Relaxed surfaces of Mg2LuBO5 (Pbam)

Miller indices refer to the conventional cell with roughly a = 9.5 Å, b = 12.6 Å, c = 3.2 Å. A slab's termination, or an adsorbate's site, needn't be the most stable one. Unless it was free, the lattice is the bulk crystal's, which may come from another functional.

A (201) slab (16 B, 16 Lu, 32 Mg and 80 O atoms), relaxed in r2SCAN+rVV10:
144
Lattice="11.466 0 0 0 12.5407 0 0 0 25.8344" pbc="T T F"
Mg 2.944 0.344 8.202
O 7.208 10.809 8.323
O 4.058 1.879 8.424
O 1.305 7.956 8.35
O 4.04 9.133 8.355
O 10.121 3.959 8.454
O 9.928 9.661 8.521
O 1.275 1.081 8.554
O 6.983 5.169 8.586
O 4.287 6.775 8.623
O 10.08 12.067 8.597
Lu 10.683 1.685 8.829
Lu 5.022 4.696 8.839
B 4.752 8.043 8.793
Lu 10.784 7.677 8.907
B 10.593 10.813 8.851
Mg 2.274 6.431 9.032
Mg 8.023 9.218 9.04
Mg 2.142 9.567 9.01
Lu 5.289 10.776 9.012
Mg 8.067 12.397 9.002
Mg 8.224 3.799 9.07
B 5.229 1.704 9.193
B 11.179 4.367 9.23
O 8.576 1.793 9.275
Mg 2.258 2.71 9.274
O 5.754 0.448 9.405
O 2.902 4.534 9.353
O 3.034 11.435 9.38
O 0.098 5.653 9.499
O 5.947 8.32 9.51
O 8.652 7.393 9.563
O 0.342 10.678 9.555
O 5.779 2.834 9.721
O 0.421 3.306 9.777
Mg 6.922 6.49 10.066
Mg 0.991 12.441 10.281
O 10.961 1.049 10.966
O 5.305 5.285 10.974
O 11.108 8.026 10.953
O 2.423 9.177 11.049
O 2.476 1.945 11.129
O 8.254 4.147 11.095
O 2.442 6.805 11.09
O 8.104 9.692 11.109
O 5.37 10.753 11.071
O 8.204 12.064 11.073
Lu 8.853 1.681 11.446
Lu 3.202 4.735 11.504
B 3.036 7.999 11.461
Mg 0.329 9.793 11.52
B 8.756 10.856 11.48
Mg 6.157 0.002 11.563
Mg 6.222 3.564 11.63
Mg 0.4 6.248 11.563
Lu 9.093 7.748 11.646
Mg 6.071 8.99 11.581
Lu 3.338 11.133 11.609
Mg 0.525 2.693 11.74
B 9.387 4.432 11.848
B 3.635 1.812 11.879
O 6.869 1.775 12.11
O 1.21 11.6 12.138
O 4.171 0.58 12.178
O 1.214 4.5 12.179
O 9.845 5.689 12.151
O 6.984 7.271 12.167
O 4.203 8.041 12.199
O 9.93 10.771 12.212
O 4.254 2.963 12.328
O 10.083 3.322 12.29
Mg 10.915 0.001 12.936
Mg 5.359 6.272 12.898
O 0.554 9.233 13.507
O 6.19 9.593 13.545
O 0.604 1.771 13.636
O 6.343 4.5 13.622
O 9.289 1.001 13.668
O 3.598 5.329 13.697
O 0.636 6.851 13.656
O 9.404 8.046 13.724
O 3.593 10.77 13.655
O 6.429 11.959 13.683
B 1.173 8.082 13.955
B 6.886 10.702 13.986
Mg 4.282 8.963 14.094
Lu 7.181 1.478 14.188
Lu 1.469 4.863 14.225
Mg 10.051 9.835 14.204
Mg 10.202 2.72 14.253
Mg 4.478 3.523 14.314
Mg 10.117 6.272 14.272
Lu 1.605 11.006 14.33
Mg 4.407 12.518 14.272
B 1.772 1.728 14.373
B 7.517 4.586 14.354
Lu 7.42 7.951 14.388
O 2.366 0.534 14.744
O 8.17 3.421 14.726
O 2.332 8.215 14.705
O 8.019 10.417 14.739
O 2.385 2.907 14.785
O 10.903 4.483 14.764
O 8.069 5.794 14.761
O 5.165 1.755 14.882
O 5.312 7.319 14.868
O 10.968 11.555 14.86
Mg 3.816 6.171 15.553
Mg 9.352 0.219 15.768
O 10.495 9.105 16.114
O 4.387 9.576 16.058
O 7.621 1.123 16.272
O 10.326 2.049 16.325
O 4.466 4.408 16.279
O 4.709 11.923 16.335
O 10.52 6.719 16.429
O 1.773 5.164 16.454
O 1.905 10.804 16.482
B 11.044 7.974 16.641
O 7.698 8.063 16.559
Mg 2.549 8.981 16.561
B 5.095 10.637 16.605
Mg 2.533 0.161 16.803
Mg 8.25 2.947 16.794
Mg 2.665 3.296 16.825
Lu 10.984 4.506 16.822
Mg 8.207 6.126 16.833
Mg 8.049 10.07 16.765
Lu 5.489 1.407 16.928
B 0.055 1.772 17.041
B 5.68 4.542 16.983
Lu 5.59 7.955 17.006
Lu 11.251 10.966 16.995
O 0.521 0.505 17.211
O 6.193 5.797 17.238
O 9.29 11.44 17.248
O 6.346 3.391 17.314
O 3.533 7.351 17.28
O 0.749 8.149 17.41
O 6.152 10.23 17.38
O 3.503 1.686 17.484
O 0.767 2.863 17.479
O 9.066 4.538 17.511
Mg 1.864 6.614 17.632

A (201) slab (16 B, 16 Lu, 32 Mg and 80 O atoms), relaxed in r2SCAN+rVV10 with the first 60 atoms held:
144
Lattice="11.466 0 0 0 12.5407 0 0 0 25.1194" pbc="T T F"
O 1.359 0.975 11.036
O 4.176 1.857 11.003
O 9.909 4.413 11.003
O 7.092 5.295 11.036
O 4.238 6.813 11.044
O 4.147 9.189 10.984
O 9.88 9.622 10.984
O 9.971 11.998 11.044
O 1.443 8.059 11.092
O 7.176 10.752 11.092
B 4.785 8.028 11.41
B 10.518 10.783 11.41
Lu 10.687 1.53 11.522
Lu 4.954 4.741 11.522
Mg 7.859 8.98 11.548
Mg 2.126 9.831 11.548
Mg 7.926 0 11.593
Mg 2.259 2.709 11.638
Mg 7.992 3.561 11.638
Mg 2.193 6.27 11.593
Lu 10.897 7.8 11.663
Lu 5.164 11.011 11.663
B 5.333 1.758 11.776
B 11.066 4.513 11.776
O 5.88 0.543 12.142
O 8.675 1.788 12.094
O 2.942 4.482 12.094
O 0.147 5.728 12.142
O 8.759 7.246 12.15
O 3.026 11.565 12.15
O 5.971 2.919 12.202
O 0.238 3.352 12.202
O 5.942 8.128 12.183
O 0.209 10.683 12.183
Mg 1.307 0 12.917
Mg 7.04 6.27 12.917
O 2.377 9.189 13.632
O 8.11 9.622 13.632
O 11.055 0.975 13.685
O 2.406 1.857 13.651
O 8.139 4.413 13.651
O 5.322 5.295 13.685
O 2.468 6.813 13.693
O 11.139 8.059 13.741
O 5.406 10.752 13.741
O 8.201 11.998 13.693
B 3.015 8.028 14.058
B 8.748 10.783 14.058
Mg 6.155 0 14.242
Lu 8.916 1.53 14.171
Lu 3.183 4.741 14.171
Mg 0.422 6.27 14.242
Mg 6.088 8.98 14.197
Mg 0.355 9.831 14.197
Mg 0.489 2.709 14.286
Mg 6.222 3.561 14.286
Lu 9.127 7.8 14.312
Lu 3.394 11.011 14.312
B 3.563 1.758 14.425
B 9.296 4.513 14.425
Mg 4.817 0.437 8.234
Mg 10.55 5.833 8.234
O 3.237 8.022 8.284
O 8.97 10.789 8.284
O 5.934 9.134 8.444
O 0.201 9.677 8.444
O 3.09 1.111 8.515
O 5.884 2.04 8.468
O 0.151 4.23 8.468
O 8.823 5.159 8.515
O 6.138 6.769 8.565
O 0.405 12.042 8.565
B 6.645 8.018 8.809
B 0.912 10.793 8.809
Lu 1.028 1.542 8.883
Lu 6.761 4.728 8.883
Mg 4.129 6.48 9.004
Lu 1.341 7.956 9.032
Mg 9.768 9.174 8.988
Mg 4.035 9.637 8.988
Lu 7.074 10.856 9.032
Mg 9.862 12.331 9.004
B 7.08 1.777 9.148
B 1.347 4.494 9.148
Mg 3.962 2.788 9.225
Mg 9.695 3.482 9.225
O 7.536 0.504 9.347
O 10.411 1.697 9.292
O 4.678 4.574 9.292
O 1.803 5.766 9.347
O 10.564 7.322 9.386
O 4.831 11.489 9.386
O 7.853 8.199 9.502
O 2.12 10.612 9.502
O 7.774 2.887 9.592
O 2.041 3.383 9.592
Mg 8.699 6.346 10.355
Mg 2.966 12.465 10.355
O 4.126 0.537 14.715
O 4.253 2.897 14.731
O 9.986 3.373 14.731
O 9.859 5.733 14.715
O 7.051 7.27 14.741
O 4.186 8.139 14.743
O 9.919 10.672 14.743
O 1.318 11.541 14.741
O 6.911 1.774 14.781
O 1.178 4.496 14.781
Mg 11.052 0.099 15.75
Mg 5.319 6.172 15.75
O 0.432 9.228 16.083
O 6.165 9.583 16.083
O 9.358 1.099 16.199
O 0.56 1.867 16.234
O 6.293 4.403 16.234
O 3.625 5.171 16.199
O 0.798 6.875 16.299
O 6.531 11.936 16.299
O 9.446 8.013 16.414
O 3.713 10.798 16.414
B 1.189 8.174 16.577
B 6.922 10.637 16.577
Mg 4.222 8.829 16.716
Mg 9.955 9.983 16.716
Mg 4.295 0.155 16.812
Mg 10.176 2.9 16.8
Mg 4.442 3.371 16.8
Mg 10.028 6.115 16.812
Lu 7.249 1.444 16.88
B 1.784 1.73 16.917
B 7.517 4.54 16.917
Lu 1.516 4.827 16.88
Lu 7.337 7.934 17.008
Lu 1.604 10.877 17.008
O 2.313 0.489 17.174
O 2.478 2.885 17.214
O 8.211 3.386 17.214
O 8.046 5.781 17.174
O 5.385 7.369 17.302
O 2.287 8.58 17.29
O 8.02 10.231 17.29
O 11.118 11.442 17.302
O 5.264 1.718 17.414
O 10.997 4.553 17.414

A (001) slab (16 B, 16 Lu, 32 Mg and 80 O atoms), relaxed in r2SCAN+rVV10:
144
Lattice="9.5328 0 0 0 12.5407 0 0 0 27.9829" pbc="T T F"
O 0.765 1.756 7.501
O 8.768 10.785 7.501
Mg 0 0 7.776
O 8.549 5.117 7.817
O 0.984 7.424 7.817
Mg 9.466 3.455 7.863
Mg 0.066 9.085 7.863
Lu 2.096 1.745 9.131
Lu 6.993 4.834 9.108
Mg 0 6.27 9.092
Lu 2.539 7.706 9.108
Lu 7.437 10.796 9.131
O 8.089 0.421 9.158
B 7.339 1.595 9.247
O 3.569 3.318 9.185
O 1.351 4.134 9.209
B 2.742 4.418 9.239
B 6.791 8.123 9.239
O 8.182 8.407 9.209
O 5.964 9.223 9.185
B 2.194 10.946 9.247
O 1.443 12.12 9.158
O 5.972 1.541 9.314
O 8.012 2.81 9.256
O 1.52 9.731 9.256
O 3.561 11 9.314
O 3.244 5.677 9.358
O 6.288 6.864 9.358
Mg 4.766 0 9.718
Mg 4.815 2.719 10.718
O 8.484 5.276 10.737
Mg 4.766 6.27 10.745
O 1.048 7.265 10.737
Mg 4.718 9.822 10.718
Mg 0 0 10.828
O 0.856 1.801 10.78
O 5.655 4.467 10.752
O 3.878 8.073 10.752
O 8.677 10.739 10.78
O 3.686 1.037 10.882
Mg 0.015 3.563 10.865
Mg 9.517 8.978 10.865
O 5.846 11.504 10.882
Mg 0 6.27 12.348
O 8.142 0.534 12.383
Lu 2.226 1.553 12.409
B 7.468 1.743 12.407
O 6.079 1.836 12.43
O 8.233 2.91 12.407
O 3.44 3.374 12.412
O 1.287 4.442 12.369
B 2.686 4.538 12.396
Lu 6.982 4.719 12.354
O 3.355 5.746 12.415
O 6.178 6.795 12.415
Lu 2.55 7.822 12.354
B 6.847 8.002 12.396
O 8.245 8.098 12.369
O 6.093 9.167 12.412
O 1.3 9.631 12.407
O 3.454 10.705 12.43
B 2.064 10.797 12.407
Lu 7.307 10.988 12.409
O 1.391 12.007 12.383
Mg 4.766 0 12.549
Mg 0 0 14.02
O 3.739 0.985 14.027
O 0.878 1.796 14.013
Mg 4.809 2.717 13.97
Mg 0.043 3.553 14.013
O 5.645 4.475 13.97
O 8.505 5.286 13.956
Mg 4.766 6.27 13.963
O 1.027 7.255 13.956
O 3.888 8.066 13.97
Mg 9.49 8.987 14.013
Mg 4.724 9.824 13.97
O 8.655 10.745 14.013
O 5.794 11.556 14.027
Mg 0 6.27 15.434
Mg 4.766 0 15.635
O 8.121 0.525 15.568
Lu 2.216 1.552 15.629
B 7.452 1.732 15.587
O 6.054 1.828 15.614
O 8.206 2.897 15.571
O 3.466 3.36 15.576
O 1.313 4.434 15.553
B 2.702 4.527 15.576
Lu 6.993 4.718 15.574
O 3.376 5.736 15.6
O 6.157 6.805 15.6
Lu 2.54 7.823 15.574
B 6.831 8.014 15.576
O 8.22 8.106 15.553
O 6.066 9.18 15.576
O 1.326 9.644 15.571
O 3.479 10.713 15.614
B 2.081 10.809 15.587
Lu 7.317 10.989 15.629
O 1.412 12.016 15.568
Mg 4.782 2.708 17.118
O 8.453 5.233 17.1
O 1.08 7.307 17.1
Mg 4.751 9.833 17.118
Mg 0 0 17.238
O 3.718 0.995 17.246
O 0.888 1.803 17.231
O 5.622 4.469 17.203
Mg 4.766 6.27 17.155
O 3.911 8.072 17.203
O 8.644 10.738 17.231
O 5.815 11.546 17.246
Mg 0.048 3.552 17.265
Mg 9.485 8.989 17.265
Mg 0 6.27 18.265
O 8.011 0.593 18.625
O 1.522 11.947 18.625
B 7.509 1.853 18.744
O 3.246 3.461 18.727
O 1.206 4.729 18.669
B 2.572 4.676 18.736
O 8.327 7.812 18.669
B 6.961 7.865 18.736
O 6.287 9.08 18.727
B 2.024 10.688 18.744
O 6.118 2.137 18.774
O 8.335 2.953 18.798
O 3.323 5.849 18.824
O 6.21 6.691 18.824
O 1.198 9.588 18.798
O 3.415 10.404 18.774
Mg 4.766 0 18.891
Lu 2.227 1.436 18.875
Lu 6.862 4.525 18.852
Lu 2.67 8.015 18.852
Lu 7.306 11.105 18.875
Mg 4.7 2.815 20.12
Mg 4.833 9.726 20.12
O 3.783 1.153 20.166
Mg 4.766 6.27 20.207
O 5.75 11.387 20.166
O 5.531 4.515 20.482
O 4.002 8.026 20.482

A (101) slab (16 B, 16 Lu, 32 Mg and 80 O atoms), relaxed in r2SCAN+rVV10 with the first 52 atoms held:
144
Lattice="10.051 0 0 0 12.5407 0 0 0 27.2357" pbc="T T F"
O 1.551 0.975 11.427
O 1.646 8.059 11.459
Mg 2.501 6.27 11.744
Mg 7.527 6.27 11.744
Mg 2.425 9.831 11.719
Mg 2.578 2.709 11.77
O 3.356 4.482 12.03
O 3.452 11.565 12.062
O 8.78 4.413 12.163
O 8.747 9.622 12.152
O 8.85 11.998 12.187
B 9.475 10.783 12.395
Lu 9.667 1.53 12.46
Lu 9.907 7.8 12.54
B 0.048 4.513 12.604
O 0.776 3.352 12.847
O 0.673 5.728 12.813
O 0.743 10.683 12.836
O 6.071 5.295 12.937
O 6.167 10.752 12.969
Mg 6.945 8.98 13.23
Mg 1.996 0 13.255
Mg 7.022 0 13.255
Mg 7.098 3.561 13.281
O 7.877 1.788 13.541
O 7.972 7.246 13.573
O 3.249 1.857 13.674
O 3.32 6.813 13.697
O 3.217 9.189 13.663
B 3.944 8.028 13.906
Lu 4.136 4.741 13.97
B 4.569 1.758 14.115
Lu 4.377 11.011 14.051
O 5.193 0.543 14.324
O 5.264 8.128 14.347
O 0.541 0.975 14.448
O 5.297 2.919 14.358
O 0.637 8.059 14.48
Mg 1.415 9.831 14.74
Mg 1.568 2.709 14.791
Mg 1.491 6.27 14.766
Mg 6.517 6.27 14.766
O 2.346 4.482 15.051
O 2.442 11.565 15.083
O 7.77 4.413 15.185
O 7.737 9.622 15.174
O 7.841 11.998 15.208
B 8.465 10.783 15.417
Lu 8.657 1.53 15.481
B 9.09 4.513 15.626
Lu 8.897 7.8 15.561
O 9.714 5.728 15.834
O 5.49 2.354 7.633
O 5.477 6.649 7.668
O 5.548 9.082 7.844
Lu 6.085 4.541 7.936
B 6.173 7.83 7.922
B 6.756 1.934 8.037
Lu 6.169 11.191 8.035
O 7.078 0.614 8.262
O 7.634 2.983 8.256
O 7.487 7.772 8.344
O 2.702 7.995 8.308
O 2.564 1.046 8.67
Mg 3.86 2.428 8.79
Mg 3.647 6.368 8.771
Mg 3.699 9.529 8.804
O 4.286 4.431 8.906
Mg 8.44 6.229 9.123
O 4.442 11.383 9.095
O 9.745 4.746 9.215
O 9.75 9.625 9.204
Lu 0.706 1.537 9.379
B 0.47 10.741 9.43
O 9.998 11.996 9.353
Lu 1.033 7.948 9.49
B 1.011 4.671 9.637
O 6.983 5.168 9.837
O 1.77 5.832 9.755
O 1.822 10.508 9.804
O 7.138 10.78 9.778
O 1.572 3.455 9.953
Mg 8.021 8.995 10.073
Mg 8.131 12.534 10.123
Mg 8.221 3.545 10.191
Mg 2.863 12.336 10.156
O 8.939 1.772 10.492
O 9.009 7.259 10.618
O 4.403 2.079 10.722
O 4.42 6.752 10.681
O 4.284 9.123 10.748
B 5.035 7.964 10.933
Lu 5.112 4.592 10.952
B 5.703 1.81 11.138
Lu 5.404 11.026 11.057
O 6.217 0.546 11.312
O 6.356 8.082 11.325
O 6.488 2.926 11.37
O 9.779 10.666 15.813
O 9.806 3.351 15.869
O 5.107 5.333 15.9
O 5.139 10.778 16.015
Mg 5.978 0.019 16.233
Mg 1.169 0.053 16.167
Mg 5.979 9.028 16.197
Mg 6.054 3.583 16.253
O 6.849 1.773 16.566
O 6.992 7.298 16.623
O 2.193 1.799 16.713
O 2.325 6.825 16.714
O 2.138 9.193 16.652
B 2.886 8.052 16.899
B 3.525 1.706 17.109
Lu 3.055 4.736 17.143
O 4.269 2.85 17.266
O 4.203 8.27 17.341
Lu 3.388 10.904 17.291
O 4.144 0.486 17.368
O 9.536 1.102 17.549
Mg 0.389 9.805 17.534
O 9.737 8.007 17.585
Mg 0.368 6.108 17.741
Mg 0.43 2.892 17.77
Mg 5.365 6.413 17.763
O 1.413 11.502 17.888
O 1.302 4.506 18.15
O 6.83 9.69 18.093
O 6.867 4.024 18.219
B 7.538 10.819 18.414
O 6.958 12.081 18.382
Lu 7.474 1.786 18.548
Lu 7.838 7.687 18.616
B 8.151 4.384 18.676
O 4.276 5.18 18.748
O 8.608 5.666 18.664
Mg 9.962 12.215 18.688
O 8.869 10.661 18.777
O 8.929 3.304 19.039
Mg 5.092 3.526 19.09
Mg 5.097 9.069 19.068
Mg 5.092 0.008 19.168
O 4.291 10.793 19.2
O 5.993 7.444 19.403
O 5.699 1.766 19.683
